Relaxed structures: I-42m Cu2CdSnTe4(101) on P21/m HfSe3(101)

3 cells of Cu2CdSnTe4(101) on 3 of HfSe3(101), with [13-1] along [010]; the film is strained by +4.2% and −4.3% in the plane and +0.0% along its normal. The learned potential PET-MAD placed the film on the substrate, for up to three pairs of terminations. DFT then relaxed up to 6 Å on each side of the interface, with the rest of the substrate held and the rest of the film rigid, and the same atoms of each slab alone.

The interface (12 Cd, 24 Cu, 30 Hf, 90 Se, 12 Sn and 48 Te atoms), relaxed in r2SCAN+rVV10:
216
Lattice="-11.1691 0 0 -3.723 -11.5024 0 0 0 57.6" pbc="T T F"
Se -10.236 -5.861 6.989
Se -6.513 -5.861 6.989
Se -2.79 -5.861 6.989
Se -12.098 -2.934 7.253
Se -8.375 -2.934 7.253
Se -4.652 -2.934 7.253
Se -12.102 -11.022 8.189
Se -8.38 -11.022 8.189
Se -4.657 -11.022 8.189
Hf -10.24 -1.544 8.525
Hf -6.516 -1.544 8.525
Hf -2.793 -1.544 8.525
Se -10.24 -7.288 8.868
Se -6.517 -7.288 8.868
Se -2.794 -7.288 8.868
Hf -12.1 -5.285 8.889
Hf -8.377 -5.285 8.889
Hf -4.654 -5.285 8.889
Se -10.239 -3.731 10.124
Se -6.516 -3.731 10.124
Se -2.793 -3.731 10.124
Se -8.372 -0.605 10.287
Se -4.649 -0.605 10.287
Se -0.926 -0.605 10.287
Se -13.962 -9.045 11.477
Se -10.239 -9.045 11.477
Se -6.516 -9.045 11.477
Se -12.099 -6.079 11.702
Se -8.376 -6.079 11.702
Se -4.653 -6.079 11.702
Hf -10.238 -4.465 12.845
Hf -6.515 -4.465 12.845
Hf -2.792 -4.465 12.845
Se -8.377 -2.459 12.823
Se -4.654 -2.459 12.823
Se -0.931 -2.459 12.823
Se -13.961 -10.429 13.379
Se -10.238 -10.429 13.379
Se -6.515 -10.429 13.379
Hf -12.1 -8.422 13.357
Hf -8.377 -8.422 13.357
Hf -4.654 -8.422 13.357
Se -10.238 -6.813 14.486
Se -6.515 -6.813 14.486
Se -2.792 -6.813 14.486
Se -12.1 -3.843 14.74
Se -8.377 -3.843 14.74
Se -4.654 -3.843 14.74
Se -10.238 -0.631 15.863
Se -6.515 -0.631 15.863
Se -2.792 -0.631 15.863
Se -12.1 -9.164 16.117
Se -8.377 -9.164 16.117
Se -4.654 -9.164 16.117
Hf -10.238 -7.554 17.246
Hf -6.515 -7.554 17.246
Hf -2.792 -7.554 17.246
Se -12.1 -5.547 17.224
Se -8.377 -5.547 17.224
Se -4.654 -5.547 17.224
Se -10.238 -2.015 17.78
Se -6.515 -2.015 17.78
Se -2.792 -2.015 17.78
Hf -8.377 -0.009 17.758
Hf -4.654 -0.009 17.758
Hf -0.931 -0.009 17.758
Se -13.961 -9.901 18.887
Se -10.238 -9.901 18.887
Se -6.515 -9.901 18.887
Se -12.1 -6.932 19.141
Se -8.377 -6.932 19.141
Se -4.654 -6.932 19.141
Se -10.238 -3.719 20.264
Se -6.515 -3.719 20.264
Se -2.792 -3.719 20.264
Se -8.377 -0.75 20.518
Se -4.654 -0.75 20.518
Se -0.931 -0.75 20.518
Hf -13.961 -10.642 21.647
Hf -10.238 -10.642 21.647
Hf -6.515 -10.642 21.647
Se -12.1 -8.636 21.625
Se -8.377 -8.636 21.625
Se -4.654 -8.636 21.625
Se -10.238 -5.104 22.181
Se -6.515 -5.104 22.181
Se -2.792 -5.104 22.181
Hf -12.1 -3.097 22.159
Hf -8.377 -3.097 22.159
Hf -4.654 -3.097 22.159
Se -10.231 -1.498 23.281
Se -6.513 -1.47 23.295
Se -2.803 -1.486 23.284
Se -12.096 -10.028 23.544
Se -8.378 -10.027 23.535
Se -4.654 -10.025 23.569
Se -6.506 -6.855 24.742
Se -10.23 -6.886 24.772
Se -2.779 -7.025 24.915
Se -12.119 -3.834 24.926
Se -8.381 -3.786 24.899
Se -4.635 -3.777 24.932
Se -0.919 -0.206 25.808
Hf -10.265 -2.18 26.042
Hf -6.543 -2.159 26.041
Hf -2.761 -2.143 26.039
Se -8.403 -0.176 26.058
Se -4.656 -0.161 26.103
Hf -8.278 -6.063 26.459
Hf -4.705 -6.089 26.528
Hf -12.056 -6.025 26.558
Se -10.161 -8.055 26.854
Se -2.714 -8.125 27.055
Se -6.452 -7.824 27.625
Se -10.162 -4.596 27.749
Se -6.501 -4.409 27.665
Se -2.797 -4.578 27.767
Se -8.437 -1.66 27.96
Se -4.647 -1.583 28.021
Se -0.966 -1.468 27.98
Cu -3.087 -6.63 29.033
Cu -8.747 -11.352 29.637
Te -11.008 -10.349 29.57
Cu -9.709 -3.323 29.724
Te -5.395 -7.235 29.988
Cd -5.804 -4.462 30.32
Te -12.098 -2.986 30.344
Cd -10.461 -8.102 30.901
Cd -0.751 -0.407 31.106
Te -6.904 -10.587 31.193
Te -12.845 -6.607 31.204
Te -7.85 -2.746 31.251
Cu -7.585 -0.119 31.77
Cu -6.471 -8.226 32.099
Cu -1.74 -4.353 32.347
Te -4.113 -3.588 32.664
Te -13.656 -11.166 32.833
Te -8.723 -7.285 32.855
Sn -13.678 -8.382 33.255
Sn -8.749 -4.48 33.294
Sn -3.854 -0.831 33.312
Te -10.013 -11.21 33.964
Te -4.989 -7.398 33.993
Te -11.243 -3.534 34.052
Cu -9.772 -8.754 34.733
Cu -4.808 -4.92 34.733
Cu -11.013 -1.085 34.733
Te -12.1 -8.126 35.552
Te -7.136 -4.292 35.552
Te -2.172 -0.458 35.552
Cd -5.786 -9.15 36.051
Cd -11.991 -5.316 36.051
Cd -7.027 -1.482 36.051
Te -8.306 -8.157 36.763
Te -3.342 -4.322 36.763
Te -9.547 -0.488 36.763
Cu -13.023 -9.517 37.51
Cu -8.059 -5.683 37.51
Cu -3.095 -1.849 37.51
Te -4.166 -8.837 38.342
Te -10.371 -5.003 38.342
Te -5.407 -1.169 38.342
Sn -9.031 -9.888 38.859
Sn -4.067 -6.054 38.859
Sn -10.272 -2.22 38.859
Te -11.527 -8.893 39.51
Te -6.563 -5.058 39.51
Te -1.598 -1.224 39.51
Cu -5.071 -10.264 40.286
Cu -11.276 -6.43 40.286
Cu -6.312 -2.596 40.286
Te -7.399 -9.637 41.105
Te -2.435 -5.803 41.105
Te -8.64 -1.968 41.105
Cd -12.254 -10.661 41.604
Cd -7.29 -6.827 41.604
Cd -2.326 -2.993 41.604
Te -3.605 -9.667 42.316
Te -9.81 -5.833 42.316
Te -4.846 -1.999 42.316
Cu -8.322 -11.028 43.063
Cu -3.358 -7.194 43.063
Cu -9.563 -3.36 43.063
Te -10.634 -10.348 43.895
Te -5.67 -6.514 43.895
Te -11.875 -2.68 43.895
Sn -4.33 -11.399 44.412
Sn -10.535 -7.565 44.412
Sn -5.571 -3.731 44.412
Te -6.826 -10.403 45.063
Te -13.031 -6.569 45.063
Te -8.067 -2.735 45.063
Cu -6.601 -7.937 45.855
Cu -1.637 -4.103 45.855
Cu -7.842 -0.268 45.855
Te -13.911 -11.142 46.674
Te -8.947 -7.308 46.674
Te -3.983 -3.474 46.674
Cd -13.656 -8.355 47.209
Cd -8.692 -4.521 47.209
Cd -3.728 -0.686 47.209
Te -10 -11.092 47.805
Te -5.035 -7.258 47.805
Te -11.241 -3.424 47.805
Cu -9.928 -8.622 48.688
Cu -4.964 -4.788 48.688
Cu -11.169 -0.954 48.688
Sn -6.293 -9.092 49.457
Sn -12.499 -5.258 49.457
Sn -7.535 -1.424 49.457
Te -12.251 -8.008 49.665
Te -7.287 -4.173 49.665
Te -2.323 -0.339 49.665
Te -8.335 -7.833 50.594
Te -3.371 -3.999 50.594
Te -9.576 -0.165 50.594

The strained slab of I-42m Cu2CdSnTe4(101) alone (12 Cd, 24 Cu, 12 Sn and 48 Te atoms), relaxed in r2SCAN+rVV10:
96
Lattice="-11.1691 0 0 -3.723 -11.5024 0 0 0 34.56" pbc="T T F"
Te -11.115 -10.687 6.706
Te -6.152 -6.853 6.706
Te -1.187 -3.018 6.706
Cu -8.942 -10.743 7.747
Cu -3.98 -6.91 7.748
Cu -10.183 -3.075 7.747
Cd -10.701 -8.419 8.173
Cd -5.737 -4.585 8.174
Cd -0.773 -0.75 8.173
Te -6.675 -10.418 8.625
Te -12.881 -6.584 8.624
Te -7.916 -2.749 8.624
Cu -6.37 -7.757 9.086
Cu -1.407 -3.924 9.086
Cu -7.611 -0.088 9.086
Te -13.781 -11.194 10.016
Te -8.817 -7.359 10.016
Te -3.852 -3.526 10.016
Sn -13.764 -8.393 10.595
Sn -8.8 -4.559 10.595
Sn -3.835 -0.725 10.595
Te -10.034 -11.184 11.251
Te -5.07 -7.35 11.251
Te -11.275 -3.516 11.25
Cu -9.77 -8.737 12.005
Cu -4.806 -4.903 12.005
Cu -11.011 -1.069 12.005
Te -12.098 -8.11 12.823
Te -7.134 -4.275 12.823
Te -2.17 -0.441 12.823
Cd -5.784 -9.134 13.323
Cd -11.989 -5.3 13.323
Cd -7.025 -1.466 13.323
Te -8.304 -8.14 14.034
Te -3.34 -4.306 14.034
Te -9.545 -0.472 14.034
Cu -13.021 -9.501 14.781
Cu -8.057 -5.667 14.781
Cu -3.093 -1.833 14.781
Te -4.164 -8.821 15.614
Te -10.369 -4.987 15.614
Te -5.405 -1.153 15.614
Sn -9.029 -9.872 16.131
Sn -4.065 -6.038 16.131
Sn -10.27 -2.204 16.131
Te -11.525 -8.876 16.782
Te -6.561 -5.042 16.782
Te -1.597 -1.208 16.782
Cu -5.069 -10.248 17.558
Cu -11.274 -6.414 17.558
Cu -6.31 -2.58 17.558
Te -7.397 -9.62 18.376
Te -2.433 -5.786 18.376
Te -8.638 -1.952 18.376
Cd -12.252 -10.645 18.876
Cd -7.288 -6.811 18.876
Cd -2.324 -2.977 18.876
Te -3.603 -9.651 19.587
Te -9.808 -5.817 19.587
Te -4.844 -1.983 19.587
Cu -8.32 -11.012 20.334
Cu -3.356 -7.178 20.334
Cu -9.561 -3.343 20.334
Te -10.632 -10.332 21.167
Te -5.668 -6.498 21.167
Te -11.873 -2.664 21.167
Sn -4.328 -11.383 21.684
Sn -10.533 -7.548 21.684
Sn -5.569 -3.714 21.684
Te -6.824 -10.387 22.335
Te -13.029 -6.553 22.335
Te -8.065 -2.719 22.335
Cu -6.599 -7.92 23.127
Cu -1.635 -4.086 23.127
Cu -7.84 -0.252 23.127
Te -13.909 -11.126 23.946
Te -8.945 -7.292 23.946
Te -3.981 -3.458 23.946
Cd -13.654 -8.338 24.481
Cd -8.69 -4.504 24.481
Cd -3.726 -0.67 24.481
Te -9.998 -11.076 25.076
Te -5.034 -7.242 25.076
Te -11.239 -3.408 25.076
Cu -9.926 -8.605 25.96
Cu -4.962 -4.771 25.96
Cu -11.167 -0.937 25.96
Sn -6.292 -9.076 26.729
Sn -12.497 -5.241 26.729
Sn -7.533 -1.407 26.729
Te -12.249 -7.991 26.937
Te -7.285 -4.157 26.937
Te -2.321 -0.323 26.937
Te -8.334 -7.817 27.865
Te -3.369 -3.983 27.865
Te -9.575 -0.149 27.865

The interface (12 Cd, 24 Cu, 30 Hf, 90 Se, 12 Sn and 48 Te atoms), relaxed in r2SCAN+rVV10:
216
Lattice="-11.1691 0 0 -3.723 -11.5024 0 0 0 57.6" pbc="T T F"
Se -10.236 -5.861 6.742
Se -6.513 -5.861 6.742
Se -2.79 -5.861 6.742
Se -12.098 -2.934 7.006
Se -8.375 -2.934 7.006
Se -4.652 -2.934 7.006
Se -12.102 -11.022 7.942
Se -8.38 -11.022 7.942
Se -4.657 -11.022 7.942
Hf -10.24 -1.544 8.279
Hf -6.516 -1.544 8.279
Hf -2.793 -1.544 8.279
Se -10.24 -7.288 8.621
Se -6.517 -7.288 8.621
Se -2.794 -7.288 8.621
Hf -12.1 -5.285 8.643
Hf -8.377 -5.285 8.643
Hf -4.654 -5.285 8.643
Se -10.239 -3.731 9.878
Se -6.516 -3.731 9.878
Se -2.793 -3.731 9.878
Se -8.372 -0.605 10.04
Se -4.649 -0.605 10.04
Se -0.926 -0.605 10.04
Se -13.962 -9.045 11.23
Se -10.239 -9.045 11.23
Se -6.516 -9.045 11.23
Se -12.099 -6.079 11.455
Se -8.376 -6.079 11.455
Se -4.653 -6.079 11.455
Hf -10.238 -4.465 12.598
Hf -6.515 -4.465 12.598
Hf -2.792 -4.465 12.598
Se -8.377 -2.459 12.576
Se -4.654 -2.459 12.576
Se -0.931 -2.459 12.576
Se -13.961 -10.429 13.132
Se -10.238 -10.429 13.132
Se -6.515 -10.429 13.132
Hf -12.1 -8.422 13.11
Hf -8.377 -8.422 13.11
Hf -4.654 -8.422 13.11
Se -10.238 -6.813 14.239
Se -6.515 -6.813 14.239
Se -2.792 -6.813 14.239
Se -12.1 -3.843 14.493
Se -8.377 -3.843 14.493
Se -4.654 -3.843 14.493
Se -10.238 -0.631 15.616
Se -6.515 -0.631 15.616
Se -2.792 -0.631 15.616
Se -12.1 -9.164 15.87
Se -8.377 -9.164 15.87
Se -4.654 -9.164 15.87
Hf -10.238 -7.554 16.999
Hf -6.515 -7.554 16.999
Hf -2.792 -7.554 16.999
Se -12.1 -5.547 16.977
Se -8.377 -5.547 16.977
Se -4.654 -5.547 16.977
Se -10.238 -2.015 17.533
Se -6.515 -2.015 17.533
Se -2.792 -2.015 17.533
Hf -8.377 -0.009 17.511
Hf -4.654 -0.009 17.511
Hf -0.931 -0.009 17.511
Se -13.961 -9.901 18.64
Se -10.238 -9.901 18.64
Se -6.515 -9.901 18.64
Se -12.1 -6.932 18.894
Se -8.377 -6.932 18.894
Se -4.654 -6.932 18.894
Se -10.238 -3.719 20.017
Se -6.515 -3.719 20.017
Se -2.792 -3.719 20.017
Se -8.377 -0.75 20.271
Se -4.654 -0.75 20.271
Se -0.931 -0.75 20.271
Hf -13.961 -10.642 21.4
Hf -10.238 -10.642 21.4
Hf -6.515 -10.642 21.4
Se -12.1 -8.636 21.378
Se -8.377 -8.636 21.378
Se -4.654 -8.636 21.378
Se -10.238 -5.104 21.934
Se -6.515 -5.104 21.934
Se -2.792 -5.104 21.934
Hf -12.1 -3.097 21.912
Hf -8.377 -3.097 21.912
Hf -4.654 -3.097 21.912
Se -10.231 -1.474 23.029
Se -6.506 -1.453 23.031
Se -2.793 -1.477 23.047
Se -12.101 -10.021 23.287
Se -8.378 -10.023 23.283
Se -4.651 -10.02 23.292
Se -10.241 -6.869 24.485
Se -6.498 -6.898 24.648
Se -2.796 -6.936 24.611
Se -12.105 -3.801 24.658
Se -8.309 -3.779 24.655
Se -4.633 -3.775 24.697
Hf -10.189 -2.205 25.73
Hf -2.769 -2.177 25.813
Hf -6.491 -2.043 25.758
Se -0.923 -0.164 25.758
Se -8.388 -0.094 25.857
Se -4.586 -0.082 25.856
Hf -8.464 -6.11 26.242
Hf -4.717 -6.076 26.293
Hf -12.05 -6.035 26.31
Se -2.859 -7.998 26.739
Se -10.341 -7.918 27.117
Se -6.535 -4.313 27.286
Se -10.194 -4.488 27.408
Se -2.781 -4.485 27.59
Se -0.789 -1.592 27.639
Se -8.384 -1.606 27.682
Se -4.638 -1.571 27.694
Se -6.646 -7.597 27.813
Sn -11.325 -10.469 29.72
Te -11.194 -7.614 29.708
Te -6.459 -3.882 29.914
Te -6.001 -11.484 30.047
Sn -6.312 -6.683 30.196
Sn -1.827 -2.914 30.196
Te -3.839 -7.797 30.66
Te -10.293 -3.611 30.725
Te -4.976 -0.004 31.086
Cu -4.297 -10.191 31.559
Cu -10.363 -6.01 31.598
Cu -5.332 -2.377 31.924
Te -12.954 -10.694 32.196
Te -8.066 -6.877 32.38
Te -3.125 -3.374 32.628
Cd -9.601 -1.909 32.821
Cd -3.226 -6.226 32.886
Cd -8.086 -9.602 33.066
Te -11.767 -6.939 33.6
Te -7.08 -3.055 33.635
Te -5.606 -10.783 33.696
Cu -12.138 -9.436 34.315
Cu -7.15 -5.539 34.378
Cu -2.197 -1.755 34.408
Te -9.808 -10.082 35.215
Te -4.844 -6.247 35.215
Te -11.049 -2.413 35.215
Sn -4.943 -9.031 35.732
Sn -11.148 -5.197 35.732
Sn -6.184 -1.362 35.732
Te -13.616 -10.026 36.383
Te -8.652 -6.192 36.383
Te -3.688 -2.358 36.383
Cu -8.903 -8.655 37.159
Cu -3.939 -4.82 37.159
Cu -10.144 -0.986 37.159
Te -6.575 -9.282 37.977
Te -12.78 -5.448 37.977
Te -7.816 -1.614 37.977
Cd -12.889 -8.258 38.477
Cd -7.925 -4.424 38.477
Cd -2.961 -0.59 38.477
Te -10.369 -9.252 39.188
Te -5.405 -5.418 39.188
Te -11.61 -1.583 39.188
Cu -5.652 -7.891 39.936
Cu -11.857 -4.057 39.936
Cu -6.893 -0.223 39.936
Te -3.34 -8.571 40.768
Te -9.545 -4.737 40.768
Te -4.581 -0.902 40.768
Sn -14.608 -11.354 41.285
Sn -9.644 -7.52 41.285
Sn -4.68 -3.686 41.285
Te -7.148 -8.516 41.936
Te -2.184 -4.681 41.936
Te -8.389 -0.847 41.936
Cu -7.399 -10.978 42.712
Cu -2.435 -7.144 42.712
Cu -8.64 -3.31 42.712
Te -11.276 -7.772 43.53
Te -6.312 -3.937 43.53
Te -1.348 -0.103 43.53
Cd -11.385 -10.581 44.03
Cd -6.42 -6.747 44.03
Cd -1.456 -2.913 44.03
Te -3.901 -7.741 44.741
Te -10.106 -3.907 44.741
Te -5.142 -0.073 44.741
Cu -4.148 -10.214 45.488
Cu -10.353 -6.38 45.488
Cu -5.389 -2.546 45.488
Te -13.006 -10.896 46.309
Te -8.042 -7.061 46.309
Te -3.078 -3.227 46.309
Sn -8.119 -9.826 46.826
Sn -3.155 -5.992 46.826
Sn -9.36 -2.158 46.826
Te -5.65 -10.906 47.507
Te -11.854 -7.072 47.507
Te -6.891 -3.237 47.507
Cu -12.308 -9.546 48.416
Cu -7.343 -5.712 48.416
Cu -2.379 -1.877 48.416
Te -9.85 -10.264 48.96
Te -4.886 -6.43 48.96
Te -11.091 -2.596 48.96
Cd -4.101 -9.199 49.15
Cd -10.306 -5.365 49.15
Cd -5.342 -1.531 49.15
Cu -8.884 -8.248 49.99
Cu -3.92 -4.414 49.99
Cu -10.125 -0.58 49.99
Te -13.227 -9.889 50.808
Te -8.263 -6.055 50.808
Te -3.299 -2.221 50.808

The strained slab of I-42m Cu2CdSnTe4(101) alone (12 Cd, 24 Cu, 12 Sn and 48 Te atoms), relaxed in r2SCAN+rVV10:
96
Lattice="-11.1691 0 0 -3.723 -11.5024 0 0 0 34.56" pbc="T T F"
Te -6.309 -3.775 6.764
Sn -11.345 -10.492 6.927
Te -11.521 -7.743 6.875
Sn -1.805 -2.978 6.954
Te -1.965 -0.005 7.014
Te -3.691 -7.649 7.634
Te -10.259 -3.726 7.639
Sn -6.081 -6.228 7.785
Te -4.759 -0.095 7.814
Cu -4.143 -10.052 8.608
Cu -10.484 -6.095 8.575
Cu -5.244 -2.508 8.726
Te -12.944 -10.837 9.336
Te -8.182 -6.925 9.455
Te -2.943 -3.209 9.56
Cd -9.508 -2.118 9.77
Cd -8.1 -9.746 9.929
Cd -3.136 -5.996 9.897
Te -11.774 -6.963 10.645
Te -6.904 -3.029 10.636
Te -5.547 -10.727 10.661
Cu -12.075 -9.454 11.339
Cu -7.095 -5.533 11.357
Cu -2.105 -1.682 11.422
Te -9.732 -10.082 12.221
Te -4.768 -6.247 12.221
Te -10.973 -2.413 12.221
Sn -4.867 -9.031 12.738
Sn -11.072 -5.197 12.738
Sn -6.108 -1.363 12.738
Te -13.54 -10.027 13.389
Te -8.576 -6.192 13.389
Te -3.612 -2.358 13.389
Cu -8.827 -8.655 14.165
Cu -3.863 -4.821 14.165
Cu -10.068 -0.986 14.165
Te -6.499 -9.282 14.983
Te -12.704 -5.448 14.983
Te -7.74 -1.614 14.983
Cd -12.813 -8.258 15.483
Cd -7.849 -4.424 15.483
Cd -2.885 -0.59 15.483
Te -10.293 -9.252 16.194
Te -5.329 -5.418 16.194
Te -11.534 -1.583 16.194
Cu -5.576 -7.891 16.941
Cu -11.781 -4.057 16.941
Cu -6.817 -0.223 16.941
Te -3.264 -8.571 17.774
Te -9.469 -4.737 17.774
Te -4.505 -0.903 17.774
Sn -14.532 -11.354 18.291
Sn -9.568 -7.52 18.291
Sn -4.604 -3.686 18.291
Te -7.072 -8.516 18.942
Te -2.108 -4.682 18.942
Te -8.313 -0.847 18.942
Cu -7.323 -10.978 19.718
Cu -2.359 -7.144 19.718
Cu -8.564 -3.31 19.718
Te -11.2 -7.772 20.536
Te -6.236 -3.938 20.536
Te -1.272 -0.103 20.536
Cd -11.309 -10.581 21.036
Cd -6.345 -6.747 21.036
Cd -1.381 -2.913 21.036
Te -3.825 -7.741 21.747
Te -10.03 -3.907 21.747
Te -5.066 -0.073 21.747
Cu -4.072 -10.214 22.494
Cu -10.277 -6.38 22.494
Cu -5.313 -2.546 22.494
Te -12.93 -10.896 23.314
Te -7.966 -7.061 23.314
Te -3.002 -3.227 23.314
Sn -8.043 -9.827 23.832
Sn -3.079 -5.992 23.832
Sn -9.284 -2.158 23.832
Te -5.574 -10.906 24.513
Te -11.779 -7.072 24.513
Te -6.815 -3.238 24.513
Cu -12.232 -9.546 25.421
Cu -7.268 -5.712 25.421
Cu -2.304 -1.877 25.421
Te -9.774 -10.264 25.966
Te -4.81 -6.43 25.966
Te -11.015 -2.596 25.966
Cd -4.025 -9.199 26.155
Cd -10.23 -5.365 26.155
Cd -5.266 -1.531 26.155
Cu -8.809 -8.248 26.996
Cu -3.845 -4.414 26.996
Cu -10.049 -0.58 26.996
Te -13.151 -9.889 27.813
Te -8.187 -6.055 27.813
Te -3.223 -2.221 27.813

The interface (12 Cd, 24 Cu, 30 Hf, 90 Se, 12 Sn and 48 Te atoms), relaxed in r2SCAN+rVV10:
216
Lattice="-11.1691 0 0 -3.723 -11.5024 0 0 0 61.44" pbc="T T F"
Se -10.238 -5.415 6.854
Se -6.515 -5.415 6.854
Se -2.792 -5.415 6.854
Se -10.24 -7.165 8.45
Se -6.517 -7.165 8.45
Se -2.794 -7.165 8.45
Hf -12.101 -5.199 8.875
Hf -8.378 -5.199 8.875
Hf -4.655 -5.199 8.875
Se -10.24 -3.557 9.815
Se -6.517 -3.557 9.815
Se -2.794 -3.557 9.815
Se -13.965 -8.999 11.117
Se -10.242 -8.999 11.117
Se -6.519 -8.999 11.117
Se -12.102 -6.076 11.435
Se -8.379 -6.076 11.435
Se -4.656 -6.076 11.435
Hf -10.242 -4.417 12.522
Hf -6.519 -4.417 12.522
Hf -2.796 -4.417 12.522
Se -8.384 -2.428 12.529
Se -4.661 -2.428 12.529
Se -0.938 -2.428 12.529
Se -13.958 -10.437 12.979
Se -10.235 -10.437 12.979
Se -6.511 -10.437 12.979
Hf -12.102 -8.426 13.027
Hf -8.379 -8.426 13.027
Hf -4.656 -8.426 13.027
Se -10.238 -6.813 14.159
Se -6.515 -6.813 14.159
Se -2.792 -6.813 14.159
Se -12.1 -3.843 14.413
Se -8.377 -3.843 14.413
Se -4.654 -3.843 14.413
Se -10.238 -0.631 15.536
Se -6.515 -0.631 15.536
Se -2.792 -0.631 15.536
Se -12.1 -9.164 15.791
Se -8.377 -9.164 15.791
Se -4.654 -9.164 15.791
Hf -10.238 -7.554 16.92
Hf -6.515 -7.554 16.92
Hf -2.792 -7.554 16.92
Se -12.1 -5.547 16.898
Se -8.377 -5.547 16.898
Se -4.654 -5.547 16.898
Hf -8.377 -0.009 17.431
Hf -4.654 -0.009 17.431
Hf -0.931 -0.009 17.431
Se -10.238 -2.015 17.453
Se -6.515 -2.015 17.453
Se -2.792 -2.015 17.453
Se -13.961 -9.901 18.56
Se -10.238 -9.901 18.56
Se -6.515 -9.901 18.56
Se -12.1 -6.932 18.814
Se -8.377 -6.932 18.814
Se -4.654 -6.932 18.814
Se -10.238 -3.719 19.938
Se -6.515 -3.719 19.938
Se -2.792 -3.719 19.938
Se -8.377 -0.75 20.192
Se -4.654 -0.75 20.192
Se -0.931 -0.75 20.192
Hf -13.961 -10.642 21.321
Hf -10.238 -10.642 21.321
Hf -6.515 -10.642 21.321
Se -12.1 -8.636 21.299
Se -8.377 -8.636 21.299
Se -4.654 -8.636 21.299
Hf -12.1 -3.097 21.832
Hf -8.377 -3.097 21.832
Hf -4.654 -3.097 21.832
Se -10.238 -5.104 21.854
Se -6.515 -5.104 21.854
Se -2.792 -5.104 21.854
Se -10.238 -1.487 22.961
Se -6.515 -1.487 22.961
Se -2.792 -1.487 22.961
Se -12.1 -10.02 23.215
Se -8.377 -10.02 23.215
Se -4.654 -10.02 23.215
Se -10.238 -6.808 24.338
Se -6.515 -6.808 24.338
Se -2.792 -6.808 24.338
Se -12.1 -3.838 24.593
Se -8.377 -3.838 24.593
Se -4.654 -3.838 24.593
Hf -10.242 -2.2 25.715
Hf -6.5 -2.221 25.749
Hf -2.801 -2.209 25.749
Se -8.367 -0.214 25.735
Se -4.655 -0.238 25.73
Se -0.938 -0.219 25.701
Se -6.515 -8.212 26.241
Hf -12.103 -6.214 26.237
Hf -8.364 -6.219 26.23
Hf -4.656 -6.219 26.224
Se -10.238 -8.191 26.261
Se -2.783 -8.202 26.25
Se -6.512 -4.572 27.314
Se -2.796 -4.568 27.292
Se -10.226 -4.539 27.261
Se -8.384 -1.617 27.634
Se -0.924 -1.601 27.646
Se -4.654 -1.641 27.697
Se -4.652 -7.045 28.89
Se -12.098 -7.029 28.997
Se -8.343 -7.036 28.959
Hf -10.182 -5.348 29.78
Hf -6.451 -5.37 29.944
Hf -2.852 -5.353 29.881
Se -12.128 -3.366 30.046
Se -4.646 -3.458 30.17
Se -8.348 -3.384 30.17
Se -11.992 -5.093 31.809
Se -8.375 -5.05 31.887
Se -4.629 -5.875 32.098
Te -4.982 -10.658 33.441
Te -6.055 -2.899 33.722
Sn -5.129 -7.857 33.772
Te -11.405 -7.243 33.809
Te -13.226 -10.935 34.353
Te -7.667 -6.927 34.475
Sn -11.826 -4.604 34.512
Te -3.079 -2.99 34.478
Sn -6.896 -0.573 34.901
Cu -7.284 -4.526 35.333
Cu -2.435 -0.579 35.263
Cu -12.734 -8.656 35.46
Te -3.728 -7.555 36.209
Te -9.638 -3.858 36.168
Te -8.37 -11.248 36.261
Cd -8.485 -8.441 36.65
Cd -3.547 -4.752 36.647
Cd -9.774 -1.069 36.669
Te -11.123 -7.75 37.361
Te -1.093 -0.023 37.42
Te -6.063 -3.79 37.481
Cu -4.575 -9.035 38.137
Cu -10.753 -5.201 38.085
Cu -5.778 -1.228 38.061
Te -6.887 -8.358 38.984
Te -1.923 -4.524 38.984
Te -8.128 -0.69 38.984
Sn -11.751 -9.409 39.501
Sn -6.787 -5.575 39.501
Sn -1.823 -1.741 39.501
Te -3.078 -8.414 40.152
Te -9.283 -4.579 40.152
Te -4.319 -0.745 40.152
Cu -7.791 -9.785 40.928
Cu -2.827 -5.951 40.928
Cu -9.032 -2.117 40.928
Te -10.12 -9.158 41.746
Te -5.156 -5.323 41.746
Te -11.361 -1.489 41.746
Cd -3.806 -10.182 42.246
Cd -10.011 -6.348 42.246
Cd -5.047 -2.514 42.246
Te -6.326 -9.188 42.957
Te -12.531 -5.354 42.957
Te -7.567 -1.52 42.957
Cu -11.043 -10.549 43.704
Cu -6.079 -6.715 43.704
Cu -1.115 -2.881 43.704
Te -13.355 -9.869 44.537
Te -8.391 -6.035 44.537
Te -3.427 -2.201 44.537
Sn -7.051 -10.92 45.054
Sn -13.256 -7.086 45.054
Sn -8.291 -3.252 45.054
Te -9.546 -9.924 45.705
Te -4.582 -6.09 45.705
Te -10.787 -2.256 45.705
Cu -14.259 -11.296 46.48
Cu -9.295 -7.462 46.48
Cu -4.331 -3.628 46.48
Te -5.419 -10.668 47.299
Te -11.624 -6.834 47.299
Te -6.66 -3 47.299
Cd -5.31 -7.859 47.799
Cd -11.515 -4.024 47.799
Cd -6.551 -0.19 47.799
Te -12.794 -10.699 48.51
Te -7.83 -6.865 48.51
Te -2.866 -3.031 48.51
Cu -12.547 -8.226 49.257
Cu -7.583 -4.391 49.257
Cu -2.619 -0.557 49.257
Te -8.653 -11.379 50.077
Te -3.689 -7.544 50.077
Te -9.894 -3.71 50.077
Sn -8.575 -8.613 50.595
Sn -3.611 -4.779 50.595
Sn -9.816 -0.945 50.595
Te -4.84 -11.368 51.276
Te -11.045 -7.534 51.276
Te -6.081 -3.7 51.276
Cu -4.387 -8.894 52.184
Cu -10.592 -5.06 52.184
Cu -5.628 -1.226 52.184
Te -6.844 -8.176 52.729
Te -1.88 -4.342 52.729
Te -8.085 -0.508 52.729
Cd -12.594 -9.241 52.918
Cd -7.63 -5.407 52.918
Cd -2.666 -1.572 52.918
Cu -7.81 -10.191 53.759
Cu -2.846 -6.357 53.759
Cu -9.051 -2.523 53.759
Te -3.467 -8.551 54.576
Te -9.672 -4.717 54.576
Te -4.708 -0.883 54.576
